Relaxed point defects in BiSb7Te12 (C2/m)

Each is one defect in a periodic cell, named by the atoms that it adds and removes. Nearby atoms may have rearranged, and its site needn't be the most stable one. Unless it was free, the lattice is the bulk crystal's, which may come from another functional.

Br in place of one Te atom (Bi4BrSb28Te47, charge +1), relaxed in r2SCAN+rVV10:
80
Lattice="-2.4927 8.5958 -10.3445 -2.4927 -8.5958 -10.3445 -14.898 0 0.0072" pbc="T T T"
Sb -14.892 -0.001 -18.765
Bi -7.481 -0.002 -18.7
Te -6.183 -2.19 -16.955
Te -13.703 -2.135 -17.028
Te -17.428 -0.004 -16.99
Te -10.046 -0.008 -16.982
Te -13.706 2.127 -17.028
Te -6.183 2.183 -16.962
Te -12.404 -4.297 -14.051
Te -8.731 -2.195 -14.06
Te -8.73 2.197 -14.064
Te -4.954 -4.301 -14.001
Te -16.152 -2.144 -13.991
Te -12.436 0.001 -14.016
Te -16.152 2.144 -13.992
Te -12.408 4.3 -14.046
Te -4.959 4.305 -14.006
Br -4.936 -0.009 -13.908
Sb -3.752 -6.468 -12.356
Sb -14.896 -4.321 -12.391
Sb -7.486 -4.294 -12.357
Sb -14.901 4.311 -12.385
Sb -7.489 4.291 -12.363
Sb -3.758 6.467 -12.354
Sb -11.17 -6.449 -12.347
Sb -11.205 -2.171 -12.346
Sb -14.9 -0.001 -12.294
Bi -7.529 -0.002 -12.257
Sb -11.207 2.164 -12.346
Sb -11.17 6.443 -12.347
Sb -3.663 -2.276 -12.198
Sb -3.666 2.275 -12.196
Te -13.664 -6.433 -10.361
Te -6.228 -6.433 -10.358
Te -17.396 -4.289 -10.391
Te -13.672 -2.172 -10.357
Te -9.932 -0.002 -10.382
Te -13.671 2.166 -10.356
Te -17.401 4.284 -10.392
Te -13.664 6.428 -10.359
Te -6.231 6.427 -10.357
Te -9.948 -4.3 -10.349
Te -6.22 -2.174 -10.318
Te -17.383 -0.003 -10.316
Te -6.215 2.173 -10.321
Te -9.949 4.296 -10.348
Sb -8.712 -6.452 -8.368
Sb -12.404 -4.298 -8.36
Sb -8.688 -2.172 -8.356
Sb -16.171 -2.147 -8.352
Sb -4.999 -0.001 -8.389
Sb -8.689 2.17 -8.358
Sb -12.401 4.294 -8.361
Sb -8.714 6.45 -8.368
Sb -16.11 -6.484 -8.318
Sb -4.963 -4.322 -8.313
Bi -12.484 -0.004 -8.322
Sb -16.169 2.142 -8.348
Sb -4.962 4.319 -8.313
Sb -16.11 6.483 -8.31
Te -14.924 -4.331 -6.677
Te -7.47 -4.3 -6.667
Te -3.755 -2.152 -6.672
Te -7.465 -0.005 -6.675
Te -3.754 2.141 -6.671
Te -14.923 4.317 -6.676
Te -7.47 4.291 -6.67
Te -11.169 -2.218 -6.634
Te -15.019 -0.008 -6.612
Te -11.165 2.204 -6.635
Te -13.693 -2.207 -3.734
Te -6.185 -2.14 -3.681
Te -9.833 0.001 -3.736
Te -2.502 0.003 -3.695
Te -6.185 2.144 -3.679
Te -13.688 2.208 -3.741
Bi -12.399 -0.003 -2.017
Sb -4.955 -0.001 -1.96
Te -14.898 -0.004 -0.011
Te -7.452 -0.001 0

Br in place of one Te atom (Bi4BrSb28Te47, charge +1), loosely relaxed in HSE06:
80
Lattice="-2.4927 8.5958 -10.3445 -2.4927 -8.5958 -10.3445 -14.898 0 0.0072" pbc="T T T"
Sb -14.878 -0.001 -18.803
Bi -7.483 -0.005 -18.727
Te -13.706 -2.136 -17.091
Te -17.41 -0.006 -17.079
Te -13.704 2.125 -17.094
Te -6.185 -2.228 -17.031
Te -10.056 -0.004 -17.035
Te -6.187 2.218 -17.042
Te -12.411 -4.301 -14
Te -8.755 -2.216 -14.001
Te -12.434 0.002 -13.961
Te -8.753 2.222 -14.007
Te -12.413 4.304 -13.998
Te -4.962 -4.322 -13.946
Te -16.136 -2.154 -13.937
Te -16.134 2.159 -13.933
Te -4.962 4.325 -13.946
Br -4.938 -0.009 -13.837
Sb -14.9 -4.324 -12.373
Sb -14.903 4.318 -12.368
Sb -3.754 -6.463 -12.33
Sb -11.169 -6.45 -12.328
Sb -7.494 -4.297 -12.342
Sb -11.213 -2.176 -12.323
Sb -14.894 -0.003 -12.271
Sb -11.215 2.169 -12.324
Sb -7.492 4.293 -12.348
Sb -11.173 6.441 -12.326
Sb -3.758 6.464 -12.33
Sb -3.648 -2.302 -12.178
Bi -7.539 0 -12.226
Sb -3.654 2.298 -12.174
Te -13.663 -6.437 -10.36
Te -6.229 -6.437 -10.354
Te -2.508 -4.276 -10.399
Te -13.675 -2.167 -10.352
Te -9.921 -0.002 -10.38
Te -13.672 2.163 -10.355
Te -2.512 4.269 -10.404
Te -13.666 6.43 -10.355
Te -6.231 6.433 -10.351
Te -9.949 -4.302 -10.349
Te -6.214 -2.173 -10.318
Te -17.38 -0.002 -10.314
Te -6.21 2.172 -10.319
Te -9.949 4.296 -10.349
Te -9.953 8.595 -10.339
Sb -8.71 -6.451 -8.387
Sb -12.396 -4.294 -8.378
Sb -8.678 -2.187 -8.376
Sb -16.172 -2.142 -8.367
Bi -12.486 -0.005 -8.351
Sb -5.004 0 -8.415
Sb -16.171 2.141 -8.364
Sb -8.68 2.183 -8.376
Sb -12.393 4.29 -8.379
Sb -8.71 6.451 -8.384
Sb -16.109 -6.482 -8.33
Sb -4.969 -4.312 -8.326
Sb -4.97 4.313 -8.325
Sb -16.11 6.48 -8.322
Te -14.919 -4.332 -6.731
Te -7.463 -4.308 -6.707
Te -11.157 -2.235 -6.686
Te -3.751 -2.154 -6.726
Te -15.021 -0.007 -6.672
Te -7.47 -0.007 -6.736
Te -3.751 2.146 -6.725
Te -11.152 2.219 -6.689
Te -14.917 4.318 -6.725
Te -7.466 4.294 -6.71
Te -13.706 -2.223 -3.688
Te -9.82 0.002 -3.68
Te -13.7 2.224 -3.691
Te -6.189 -2.141 -3.625
Te -2.503 0.005 -3.638
Te -6.185 2.144 -3.625
Bi -12.396 -0.004 -1.991
Sb -4.952 -0.002 -1.929
Te -0.004 -0.005 -0.023

Br in place of one Te atom (Bi4BrSb28Te47, atomic moments summing to 0.5 μB), relaxed in HSE06:
80
Lattice="-2.4927 8.5958 -10.3445 -2.4927 -8.5958 -10.3445 -14.898 0 0.0072" pbc="T T T"
Sb -14.89 0.001 -18.813
Bi -7.48 -0.002 -18.738
Te -13.697 -2.139 -17.098
Te -17.414 -0.007 -17.079
Te -13.699 2.131 -17.101
Te -6.168 -2.214 -17.027
Te -10.063 -0.005 -17.041
Te -6.166 2.205 -17.038
Te -12.418 -4.294 -13.989
Te -8.764 -2.211 -14.001
Te -12.437 0.004 -13.956
Te -8.757 2.213 -14.007
Te -12.416 4.299 -13.987
Te -4.957 -4.31 -13.936
Te -16.15 -2.148 -13.928
Te -16.147 2.153 -13.922
Te -4.959 4.312 -13.937
Br -4.929 -0.014 -13.827
Sb -14.907 -4.322 -12.363
Sb -14.906 4.316 -12.36
Sb -3.758 -6.463 -12.316
Sb -11.169 -6.448 -12.325
Sb -7.496 -4.294 -12.339
Sb -11.223 -2.178 -12.313
Sb -14.894 -0.002 -12.262
Sb -11.221 2.168 -12.313
Sb -7.49 4.287 -12.346
Sb -11.169 6.439 -12.321
Sb -3.761 6.461 -12.321
Sb -3.656 -2.287 -12.168
Bi -7.552 -0.006 -12.216
Sb -3.654 2.279 -12.157
Te -13.656 -6.433 -10.364
Te -6.229 -6.431 -10.363
Te -17.401 -4.288 -10.386
Te -13.678 -2.168 -10.351
Te -9.933 -0.003 -10.373
Te -13.675 2.166 -10.354
Te -2.509 4.284 -10.4
Te -13.656 6.429 -10.358
Te -6.233 6.429 -10.36
Te -9.947 -4.299 -10.349
Te -6.217 -2.174 -10.315
Te -17.381 -0.002 -10.313
Te -6.21 2.169 -10.318
Te -9.947 4.294 -10.346
Sb -16.096 -6.467 -8.357
Sb -8.71 -6.451 -8.397
Sb -12.387 -4.292 -8.387
Sb -8.675 -2.182 -8.38
Sb -16.169 -2.147 -8.363
Sb -4.999 -0.002 -8.419
Sb -16.168 2.147 -8.361
Sb -8.676 2.18 -8.378
Sb -12.382 4.293 -8.384
Sb -8.711 6.456 -8.397
Sb -4.962 -4.314 -8.333
Bi -12.489 -0.003 -8.349
Sb -4.964 4.317 -8.334
Sb -16.094 6.469 -8.342
Te -14.917 -4.326 -6.738
Te -7.463 -4.304 -6.722
Te -11.149 -2.232 -6.688
Te -3.746 -2.155 -6.726
Te -15.027 -0.005 -6.667
Te -7.462 -0.009 -6.737
Te -3.746 2.145 -6.727
Te -11.143 2.216 -6.688
Te -14.916 4.312 -6.731
Te -7.461 4.291 -6.726
Te -13.707 -2.219 -3.68
Te -9.811 0.002 -3.677
Te -13.704 2.222 -3.682
Te -6.191 -2.147 -3.621
Te -2.499 0.006 -3.635
Te -6.192 2.148 -3.621
Bi -12.394 -0.003 -1.988
Sb -4.946 -0.002 -1.932
Te -14.895 -0.004 -0.013
Te -7.451 0 -0.005
